Relaxed surfaces of Sc2ZrN3 (Immm)

Miller indices refer to the conventional cell with roughly a = 3.2 Å, b = 4.6 Å, c = 9.6 Å. A slab's termination, or an adsorbate's site, needn't be the most stable one. Unless it was free, the lattice is the bulk crystal's, which may come from another functional.

A (103) slab (12 N, 8 Sc and 4 Zr atoms), relaxed in RPBE:
24
Lattice="4.5592 0 0 -2.2796 6.8545 0 0 0 21.8709" pbc="T T F"
N 2.28 2.304 7.521
N 0 4.565 7.514
N 2.28 6.827 7.514
Sc 2.28 0.003 7.601
Sc 0 2.268 7.587
Zr 2.28 4.58 7.616
N 2.28 4.573 9.744
Sc 0 0.002 9.804
N 0 2.28 9.77
Zr 2.28 2.266 9.812
Sc 0 4.583 9.82
N 0 6.852 9.765
N 0 0.004 12.101
Zr 2.28 0.018 12.059
Sc 0 2.282 12.067
N 2.28 2.287 12.106
N 0 4.566 12.127
Sc 2.28 4.556 12.051
Sc 0 0.016 14.284
Sc 2.28 2.281 14.27
Zr 0 4.559 14.255
N 0 6.835 14.35
N 0 2.312 14.357
N 2.28 4.574 14.357

A (103) slab with N added as an adsorbate (25 N, 16 Sc and 8 Zr atoms), relaxed in RPBE with the first 24 atoms held:
49
Lattice="2.2796 6.8545 0 -9.1184 0 0 0 0 21.8709" pbc="T T F"
N -6.839 2.304 6.271
Sc -4.559 2.268 6.337
N -2.28 2.304 6.271
Sc 0 2.268 6.337
N -4.559 4.565 6.264
N 0 4.565 6.264
N -6.839 6.827 6.264
N -2.28 6.827 6.264
Sc -6.839 0.003 6.351
Sc -2.28 0.003 6.351
Zr -6.839 4.58 6.366
Zr -2.28 4.58 6.366
N -4.559 2.28 8.52
N 0 2.28 8.52
N -6.839 4.573 8.494
N -2.28 4.573 8.494
N -4.559 6.852 8.515
N 0 6.852 8.515
Sc -4.559 0.002 8.554
Sc 0 0.002 8.554
Zr -6.839 2.266 8.562
Zr -2.28 2.266 8.562
Sc -4.559 4.583 8.57
Sc 0 4.583 8.57
Zr -2.282 0.009 10.827
N -6.838 2.295 10.845
Sc -4.557 2.292 10.83
Sc -0.002 2.278 10.818
Sc -6.833 4.565 10.81
Sc -2.284 4.553 10.809
N -4.545 0.004 10.852
N -0.014 0 10.851
N -2.28 2.28 10.858
N -4.555 4.56 10.869
N -0.003 4.562 10.877
Zr -4.555 6.851 10.855
N -6.838 0.011 12.899
Sc -2.274 2.279 13.028
Zr -0.013 4.541 12.999
Sc -4.556 0.006 13.119
Sc -0.003 0.001 13.114
Sc -6.843 2.342 13.05
N -4.564 2.323 13.119
N 0.005 2.305 13.109
N -6.85 4.547 13.086
Zr -4.543 4.548 13.096
N -2.268 4.556 13.094
N 0 6.838 13.1
N -4.559 6.578 14.24

A (103) slab with N added as an adsorbate (25 N, 16 Sc and 8 Zr atoms), relaxed in RPBE with the first 24 atoms held:
49
Lattice="2.2796 6.8545 0 -9.1184 0 0 0 0 21.8709" pbc="T T F"
N -6.839 2.304 6.271
Sc -4.559 2.268 6.337
N -2.28 2.304 6.271
Sc 0 2.268 6.337
N -4.559 4.565 6.264
N 0 4.565 6.264
N -6.839 6.827 6.264
N -2.28 6.827 6.264
Sc -6.839 0.003 6.351
Sc -2.28 0.003 6.351
Zr -6.839 4.58 6.366
Zr -2.28 4.58 6.366
N -4.559 2.28 8.52
N 0 2.28 8.52
N -6.839 4.573 8.494
N -2.28 4.573 8.494
N -4.559 6.852 8.515
N 0 6.852 8.515
Sc -4.559 0.002 8.554
Sc 0 0.002 8.554
Zr -6.839 2.266 8.562
Zr -2.28 2.266 8.562
Sc -4.559 4.583 8.57
Sc 0 4.583 8.57
Zr -6.839 0.012 10.812
Sc -4.545 2.285 10.837
N -2.287 2.274 10.837
Sc -0.009 2.3 10.848
Sc -6.851 4.555 10.811
Sc -2.269 4.559 10.815
Zr -0.003 6.85 10.834
N -4.559 0.006 10.856
N -6.825 2.281 10.851
N -4.557 4.569 10.877
N -0.005 4.581 10.867
N -6.841 6.835 10.855
N 0.011 2.249 12.904
Sc -4.567 0.02 13.037
Zr -4.546 4.564 13.002
Sc -6.812 2.291 13.069
N -4.566 2.308 13.117
Sc -2.242 2.293 13.14
Zr -0.029 4.538 13.116
N -6.835 4.576 13.097
N -2.313 4.602 13.072
Sc -6.842 6.805 13.052
N -4.565 6.837 13.098
N 0.003 6.818 13.096
N -0.243 2.639 14.242

A (103) slab with N added as an adsorbate (25 N, 16 Sc and 8 Zr atoms), relaxed in RPBE with the first 24 atoms held:
49
Lattice="2.2796 6.8545 0 -9.1184 0 0 0 0 21.8709" pbc="T T F"
N -6.839 2.304 6.271
Sc -4.559 2.268 6.337
N -2.28 2.304 6.271
Sc 0 2.268 6.337
N -4.559 4.565 6.264
N 0 4.565 6.264
N -6.839 6.827 6.264
N -2.28 6.827 6.264
Sc -6.839 0.003 6.351
Sc -2.28 0.003 6.351
Zr -6.839 4.58 6.366
Zr -2.28 4.58 6.366
N -4.559 2.28 8.52
N 0 2.28 8.52
N -6.839 4.573 8.494
N -2.28 4.573 8.494
N -4.559 6.852 8.515
N 0 6.852 8.515
Sc -4.559 0.002 8.554
Sc 0 0.002 8.554
Zr -6.839 2.266 8.562
Zr -2.28 2.266 8.562
Sc -4.559 4.583 8.57
Sc 0 4.583 8.57
Zr -6.837 0.014 10.842
Zr -2.281 0.008 10.82
N -6.836 2.265 10.839
Sc -4.558 2.289 10.828
Sc 0.001 2.277 10.834
Sc -6.829 4.56 10.82
Sc -2.289 4.556 10.808
N -4.559 0.003 10.86
N 0.002 0.018 10.852
N -2.279 2.276 10.857
N -4.542 4.575 10.879
N -0.026 4.568 10.892
N -6.848 4.574 12.827
Sc -4.558 0.025 13.035
Sc -2.279 2.265 13.025
Sc -9.111 0.006 13.106
Sc -6.829 2.312 13.112
N -4.545 2.305 13.094
N -0.004 2.305 13.114
Zr -4.57 4.541 13.115
Zr -0.041 4.548 13.071
N -2.275 4.567 13.128
N -4.554 6.846 13.082
N 0.001 6.823 13.097
N -6.678 4.513 14.211

A (010) slab (12 N, 8 Sc and 4 Zr atoms), relaxed in RPBE:
24
Lattice="3.2313 0 0 0 9.6934 0 0 0 21.8388" pbc="T T F"
N 1.616 1.585 7.493
N 1.616 4.847 7.536
N 1.616 8.109 7.493
Zr 0 0 7.62
Sc 0 3.241 7.577
Sc 0 6.452 7.577
N 0 0 9.733
Sc 1.616 1.647 9.798
N 0 3.23 9.753
Zr 1.616 4.847 9.795
N 0 6.463 9.753
Sc 1.616 8.047 9.798
Zr 0 0 12.043
Sc 0 3.2 12.041
Sc 0 6.493 12.041
N 1.616 1.616 12.086
N 1.616 4.847 12.106
N 1.616 8.077 12.086
Zr 1.616 4.847 14.219
N 0 0 14.303
Sc 1.616 1.605 14.262
N 0 3.262 14.346
N 0 6.432 14.346
Sc 1.616 8.088 14.262

A (010) slab with N added as an adsorbate (25 N, 16 Sc and 8 Zr atoms), relaxed in RPBE with the first 24 atoms held:
49
Lattice="6.4626 0 0 0 9.6934 0 0 0 21.8388" pbc="T T F"
N 1.616 1.585 6.243
N 4.847 1.585 6.243
N 1.616 8.109 6.243
N 4.847 8.109 6.243
Sc 0 3.241 6.327
Sc 3.231 3.241 6.327
N 1.616 4.847 6.286
N 4.847 4.847 6.286
Sc 0 6.452 6.327
Sc 3.231 6.452 6.327
Zr 0 0 6.37
Zr 3.231 0 6.37
N 0 0 8.483
N 3.231 0 8.483
Sc 1.616 1.647 8.548
Sc 4.847 1.647 8.548
N 0 3.23 8.503
N 3.231 3.23 8.503
Zr 1.616 4.847 8.545
Zr 4.847 4.847 8.545
N 0 6.463 8.503
N 3.231 6.463 8.503
Sc 1.616 8.047 8.548
Sc 4.847 8.047 8.548
N 1.622 1.608 10.837
N 4.84 1.608 10.837
Sc 0 3.235 10.829
Sc 3.231 3.221 10.812
N 1.621 4.85 10.849
N 4.842 4.85 10.849
Sc 0 6.48 10.807
Sc 3.231 6.47 10.814
N 1.619 8.078 10.832
N 4.844 8.078 10.832
Zr 0 9.69 10.777
Zr 3.231 9.687 10.777
N 0 3.185 12.926
N 3.231 0.009 13.046
Sc 1.644 1.571 13.018
Sc 4.818 1.571 13.018
N 0 6.504 13.036
Sc 1.603 8.085 13.006
Sc 4.859 8.085 13.006
N 0 0 13.05
N 3.231 3.263 13.08
Zr 1.598 4.849 13.085
Zr 4.865 4.849 13.085
N 3.231 6.419 13.118
N 0 3.782 14.232

A (010) slab with N added as an adsorbate (25 N, 16 Sc and 8 Zr atoms), relaxed in RPBE with the first 24 atoms held:
49
Lattice="6.4626 0 0 0 9.6934 0 0 0 21.8388" pbc="T T F"
N 1.616 1.585 6.243
N 4.847 1.585 6.243
N 1.616 8.109 6.243
N 4.847 8.109 6.243
Sc 0 3.241 6.327
Sc 3.231 3.241 6.327
N 1.616 4.847 6.286
N 4.847 4.847 6.286
Sc 0 6.452 6.327
Sc 3.231 6.452 6.327
Zr 0 0 6.37
Zr 3.231 0 6.37
N 0 0 8.483
N 3.231 0 8.483
Sc 1.616 1.647 8.548
Sc 4.847 1.647 8.548
N 0 3.23 8.503
N 3.231 3.23 8.503
Zr 1.616 4.847 8.545
Zr 4.847 4.847 8.545
N 0 6.463 8.503
N 3.231 6.463 8.503
Sc 1.616 8.047 8.548
Sc 4.847 8.047 8.548
Zr 0 0 10.826
Zr 3.232 0 10.822
N 1.628 1.618 10.829
N 4.835 1.617 10.827
Sc 0 3.211 10.794
Sc 3.232 3.201 10.801
Sc 0 6.482 10.794
Sc 3.232 6.493 10.801
N 1.628 8.076 10.829
N 4.835 8.076 10.827
N 1.617 4.847 10.865
N 4.845 4.847 10.866
N 6.462 0 12.847
N 3.229 0 13.032
Zr 1.608 4.847 12.976
Zr 4.853 4.847 12.976
Sc 1.618 1.617 13.089
Sc 4.847 1.612 13.095
N 3.231 3.24 13.112
N 0 3.264 13.093
N 0 6.429 13.093
N 3.231 6.453 13.112
Sc 1.618 8.076 13.089
Sc 4.847 8.082 13.095
N 6.437 0 14.204
